Relaxed crystal structures

Ca2Y3N4 (R-3m), relaxed in r2SCAN:
{"group": "R-3m", "cell": {"a": 3.491, "c": 44.785}, "sites": [["Y", "3a", 0, 0, 0], ["Y", "6c", 0, 0, 0.3962], ["Ca", "6c", 0, 0, 0.2107], ["N", "6c", 0, 0, 0.3019], ["N", "6c", 0, 0, 0.0944]]}

Li2Y6N7 (R-3m), relaxed in r2SCAN:
{"group": "R-3m", "cell": {"a": 3.466, "c": 58.962}, "sites": [["Y", "6c", 0, 0, 0.3092], ["Y", "6c", 0, 0, 0.0723], ["Y", "6c", 0, 0, 0.4543], ["Li", "6c", 0, 0, 0.1765], ["N", "3a", 0, 0, 0], ["N", "6c", 0, 0, 0.3808], ["N", "6c", 0, 0, 0.2386], ["N", "6c", 0, 0, 0.1416]]}

Li2Y6N7 (R-3m), relaxed in PBEsol:
{"group": "R-3m", "cell": {"a": 3.44, "c": 58.516}, "sites": [["Y", "6c", 0, 0, 0.3093], ["Y", "6c", 0, 0, 0.0723], ["Y", "6c", 0, 0, 0.4542], ["Li", "6c", 0, 0, 0.1767], ["N", "3a", 0, 0, 0], ["N", "6c", 0, 0, 0.3807], ["N", "6c", 0, 0, 0.2388], ["N", "6c", 0, 0, 0.1414]]}

Li2Y6N7 (R-3), relaxed in r2SCAN:
{"group": "R-3", "cell": {"a": 9.033, "c": 8.736}, "sites": [["Y", "18f", 0.1388, 0.4184, 0.0046], ["Li", "6c", 0, 0, 0.1195], ["N", "3b", 0, 0, 0.5], ["N", "18f", 0.0461, 0.8066, 0.1778]]}

Li2Y4Sc2N7 (R-3m), relaxed in r2SCAN:
{"group": "R-3m", "cell": {"a": 3.385, "c": 57.576}, "sites": [["Y", "6c", 0, 0, 0.3084], ["Y", "6c", 0, 0, 0.0749], ["Sc", "6c", 0, 0, 0.4555], ["Li", "6c", 0, 0, 0.1775], ["N", "3a", 0, 0, 0], ["N", "6c", 0, 0, 0.3826], ["N", "6c", 0, 0, 0.2353], ["N", "6c", 0, 0, 0.1408]]}

Li2Lu2Y4N7 (R-3m), relaxed in r2SCAN:
{"group": "R-3m", "cell": {"a": 3.427, "c": 58.412}, "sites": [["Y", "6c", 0, 0, 0.3089], ["Y", "6c", 0, 0, 0.0732], ["Lu", "6c", 0, 0, 0.4547], ["Li", "6c", 0, 0, 0.1769], ["N", "3a", 0, 0, 0], ["N", "6c", 0, 0, 0.3817], ["N", "6c", 0, 0, 0.237], ["N", "6c", 0, 0, 0.1412]]}

Y3Zn2N4 (R-3m), relaxed in r2SCAN:
{"group": "R-3m", "cell": {"a": 3.452, "c": 34.892}, "sites": [["Y", "3a", 0, 0, 0], ["Y", "6c", 0, 0, 0.4115], ["Zn", "6c", 0, 0, 0.1905], ["N", "6c", 0, 0, 0.2911], ["N", "6c", 0, 0, 0.126]]}

Li2Lu2Y4N7 (R3m), relaxed in r2SCAN:
{"group": "R3m", "cell": {"a": 3.427, "c": 58.464}, "sites": [["Lu", "3a", 0, 0, 0.6893], ["Lu", "3a", 0, 0, 0.4518], ["Y", "3a", 0, 0, 0.0704], ["Y", "3a", 0, 0, 0.3082], ["Y", "3a", 0, 0, 0.9261], ["Y", "3a", 0, 0, 0.5434], ["Li", "3a", 0, 0, 0.8203], ["Li", "3a", 0, 0, 0.1738], ["N", "3a", 0, 0, -0.0002], ["N", "3a", 0, 0, 0.3788], ["N", "3a", 0, 0, 0.76], ["N", "3a", 0, 0, 0.1382], ["N", "3a", 0, 0, 0.6182], ["N", "3a", 0, 0, 0.2367], ["N", "3a", 0, 0, 0.8557]]}

Li2Lu2Y4N7 (I4/mmm), relaxed in r2SCAN:
{"group": "I4/mmm", "cell": {"a": 3.464, "c": 66.05}, "sites": [["N", "4e", 0, 0, 0.0118], ["Li", "8g", 0, 0.5, 0.0189], ["Lu", "4e", 0, 0, 0.0501], ["N", "4e", 0, 0, 0.0839], ["Y", "4e", 0, 0, 0.1207], ["N", "4e", 0, 0, 0.1573], ["Y", "4e", 0, 0, 0.1946], ["N", "4e", 0, 0, 0.2314], ["Y", "4e", 0, 0, 0.2685], ["N", "4e", 0, 0, 0.3057], ["Y", "4e", 0, 0, 0.3423], ["N", "4e", 0, 0, 0.3801], ["Lu", "4e", 0, 0, 0.4155], ["N", "4e", 0, 0, 0.4516]]}
